Relaxed structures from a DFT study of interstitial B in In4AsP3 (P-43m)

They can include metastable forms and reference structures, such as a clean host or a free molecule. Learned potentials proposed many of the starting structures, and made any amorphous part.

A periodic cell (As6BIn24P18, charge -1), relaxed in DD-RSH-CAM:
49
Lattice="-5.9341 -5.9341 5.9341 -5.9341 5.9341 5.9341 -5.9341 0 -11.8683" pbc="T T T"
In -7.444 -1.285 -10.011
In -7.456 1.621 -7.417
In -10.441 4.323 -7.346
P -8.941 -2.96 -5.994
As -5.953 0.03 -5.979
P -8.928 2.959 -5.846
In -10.398 -4.419 -4.483
In -7.479 -1.491 -4.491
In -10.48 1.505 -4.432
P -5.931 -2.912 -3.063
P -11.9 -2.935 -3.032
P -8.947 -0.001 -3.019
P -2.98 0.015 -3.025
P -5.957 2.966 -2.997
P -11.771 3.031 -2.848
In -7.407 -4.395 -1.621
In -10.38 -1.512 -1.556
In -13.435 1.525 -1.603
In -7.456 1.48 -1.554
In -4.31 -1.608 -1.521
In -10.259 4.462 -1.443
P -8.922 -3.022 -0.11
As -11.916 0.008 -0.084
As -5.892 -0.033 -0.105
As -0.097 -0.027 0.028
P -8.822 2.976 0.012
In -7.433 -1.57 1.338
In -10.406 1.518 1.414
In -4.47 1.542 1.428
In -10.374 -4.415 1.471
In -13.378 -1.471 1.495
In -7.381 4.502 1.473
P -8.977 -0.151 2.716
P -14.844 0.032 2.928
P -5.934 2.976 2.898
P -6.01 -2.925 2.97
P -3.103 0.175 3.094
In -7.619 1.464 4.096
In -7.487 -4.431 4.403
In -10.354 -1.512 4.361
In -4.525 -1.463 4.469
B -8.883 2.817 5.359
P -8.916 -2.949 5.892
As -11.818 0.066 5.857
As -6.084 0.092 5.851
P -8.175 2.415 7
In -7.504 -1.441 7.416
In -10.442 1.484 7.577
P -9.013 -0.114 8.998

A periodic cell (As6BIn24P18, charge -1, net moment 2 μB), relaxed in DD-RSH-CAM:
49
Lattice="-5.9341 -5.9341 5.9341 -5.9341 5.9341 5.9341 -5.9341 0 -11.8683" pbc="T T T"
In -7.197 -1.215 -10.095
In -7.469 1.585 -7.44
P -8.894 -2.949 -6.001
As -5.943 0.038 -5.972
P -8.939 2.973 -5.898
In -10.364 -4.37 -4.48
In -7.475 -1.464 -4.484
In -10.482 1.531 -4.456
P -5.974 -2.924 -3.05
P -11.905 -2.937 -3.022
P -8.964 0.011 -3.021
P -3.014 -0.01 -2.964
P -5.981 2.954 -3.007
P -11.703 3.056 -2.802
In -13.441 1.545 -1.663
In -7.447 -4.396 -1.591
In -4.36 -1.667 -1.492
In -10.389 -1.507 -1.541
In -7.467 1.472 -1.547
In -10.208 4.469 -1.379
P -8.925 -2.983 -0.057
As -11.954 0.011 -0.103
As -5.908 -0.037 -0.088
P -8.845 2.914 0.065
In -7.449 -1.51 1.418
In -10.459 1.488 1.441
In -10.373 -4.422 1.493
In -13.399 -1.476 1.485
In -4.481 1.524 1.454
In -7.448 4.428 1.555
P -8.998 -0.085 2.834
P -5.956 -2.964 2.895
P -14.859 0.034 2.931
P -3.026 0.091 3.005
P -5.972 2.934 2.977
In -7.654 1.513 4.295
In -7.48 -4.394 4.368
In -10.404 -1.536 4.383
In -4.465 -1.52 4.397
In -4.438 4.381 4.417
B -9.185 2.723 5.618
As -6.011 0.029 5.817
As -5.916 -5.866 5.863
P -8.927 -2.954 5.903
As -11.968 -0.06 5.854
P -7.931 2.467 6.941
In -10.463 1.534 7.261
In -7.486 -1.443 7.402
P -9.033 -0.008 8.845

A periodic cell (As6BIn24P18, charge +2, net moment 1 μB), relaxed in HSE06:
49
Lattice="-5.9341 -5.9341 5.9341 -5.9341 5.9341 5.9341 -5.9341 0 -11.8683" pbc="T T T"
In -7.416 1.379 -7.635
In -10.352 -1.552 -7.449
P -9.056 2.767 -6.247
P -8.83 -3.016 -5.986
As -5.966 0.009 -5.961
In -10.267 -4.55 -4.572
In -13.3 -1.587 -4.462
In -7.42 -1.549 -4.456
In -10.366 1.467 -4.456
P -11.754 -3.102 -3.053
P -11.838 2.997 -3.062
P -8.856 -0.001 -3.035
P -3.063 0.053 -2.971
P -6.094 3.128 -2.782
In -13.356 1.533 -1.656
In -10.287 -1.57 -1.646
In -4.448 -1.531 -1.529
In -7.37 -4.398 -1.356
In -7.558 1.439 -1.389
In -10.425 4.305 -1.41
As -11.736 0.07 -0.211
P -8.936 -2.942 0.015
As -5.955 -0.048 -0.012
P -8.995 2.886 0.099
In -13.453 -1.554 0.665
In -10.44 -4.374 1.467
In -7.432 -1.534 1.536
In -4.464 1.46 1.489
In -7.556 4.43 1.521
In -10.411 1.41 1.625
P -2.997 -0.098 2.876
P -6.029 2.912 2.88
P -5.918 -2.999 2.962
B -13.328 -1.529 2.985
P -8.914 -0.079 3.008
P -11.911 2.93 2.984
P -14.617 -0.224 3.112
In -4.512 4.4 4.225
In -7.437 -4.441 4.395
In -7.445 1.463 4.417
In -10.292 -1.469 4.615
As -5.915 5.864 5.847
As -5.917 -0.039 5.906
P -8.917 2.929 5.878
P -8.873 -3.05 5.969
As -11.878 -0.023 6.048
In -7.455 4.395 7.339
In -10.317 1.505 7.457
P -8.847 -0.06 8.837

A periodic cell (As6BIn24P18, charge +2, net moment 1 μB), relaxed in DD-RSH-CAM:
49
Lattice="-5.9341 -5.9341 5.9341 -5.9341 5.9341 5.9341 -5.9341 0 -11.8683" pbc="T T T"
In -7.416 1.379 -7.639
In -10.351 -1.553 -7.446
P -9.062 2.761 -6.252
P -8.829 -3.017 -5.986
As -5.966 0.013 -5.961
In -10.258 -4.556 -4.569
In -13.297 -1.591 -4.459
In -7.42 -1.549 -4.457
In -10.365 1.469 -4.453
P -11.748 -3.107 -3.055
P -11.837 3.002 -3.063
P -8.852 0.001 -3.036
P -3.067 0.059 -2.972
P -5.98 -3.004 -2.95
P -6.094 3.13 -2.783
In -13.354 1.535 -1.658
In -10.286 -1.57 -1.65
In -4.447 -1.532 -1.532
In -7.374 -4.396 -1.355
In -7.558 1.442 -1.39
In -10.424 4.307 -1.41
As -11.733 0.072 -0.21
P -8.939 -2.939 0.016
As -5.954 -0.048 -0.015
P -8.998 2.885 0.101
In -13.458 -1.556 0.665
In -10.445 -4.367 1.469
In -7.431 -1.535 1.535
In -4.464 1.46 1.491
In -7.562 4.433 1.522
In -10.412 1.408 1.631
P -3 -0.1 2.876
P -6.033 2.912 2.876
P -5.916 -2.998 2.961
B -13.327 -1.527 2.99
P -8.912 -0.083 3.01
P -14.617 -0.224 3.111
In -4.513 4.4 4.221
In -7.436 -4.442 4.393
In -7.445 1.462 4.416
In -10.291 -1.473 4.617
As -5.913 5.865 5.847
As -5.917 -0.038 5.909
P -8.918 2.928 5.877
P -8.871 -3.054 5.971
As -11.879 -0.023 6.049
In -7.457 4.395 7.336
In -10.315 1.504 7.459
P -8.843 -0.062 8.838

A periodic cell (As6BIn24P18, atomic moments summing to 0.5 μB), relaxed in r2SCAN+rVV10:
49
Lattice="-5.9341 -5.9341 5.9341 -5.9341 5.9341 5.9341 -5.9341 0 -11.8683" pbc="T T T"
In -10.321 -1.567 -7.424
In -7.615 1.376 -7.338
P -8.805 -3.002 -5.966
As -5.85 0.014 -5.997
As -11.848 -0.033 -5.942
P -9.004 2.926 -5.866
In -7.37 -1.494 -4.488
In -13.319 4.429 -4.457
In -10.217 -4.429 -4.396
In -10.418 1.477 -4.353
B -11.246 -3.064 -2.981
P -8.81 0.019 -3.013
P -2.926 -0.022 -2.985
P -11.876 2.976 -2.941
P -12.786 -2.346 -2.45
In -10.284 4.42 -1.567
In -10.11 -1.587 -1.539
In -4.385 -1.519 -1.532
In -13.323 1.441 -1.529
In -7.393 1.522 -1.524
As -11.742 -0.066 -0.084
As -17.726 0.03 0.026
As -5.908 -0.018 -0.032
P -8.869 2.962 -0.018
P -8.771 -3.027 0.051
In -13.293 -1.568 1.403
In -10.305 -4.439 1.502
In -7.417 -1.463 1.522
In -10.37 1.514 1.469
In -4.427 1.492 1.494
In -7.407 4.42 1.481
P -11.827 -2.991 2.919
P -14.702 -0.08 2.906
P -2.987 -0.061 2.923
P -8.89 0.04 2.946
P -11.845 2.976 2.943
P -5.91 2.962 2.947
P -5.954 -2.926 2.99
In -7.388 -4.471 4.413
In -10.358 -1.504 4.351
In -13.318 1.467 4.39
In -7.407 1.507 4.415
P -8.953 -3.034 5.832
As -11.821 -0.016 5.916
P -8.858 2.981 5.919
In -7.723 -1.356 7.229
In -10.416 1.614 7.406
P -9.009 0.117 8.867
In -10.349 -1.504 10.347
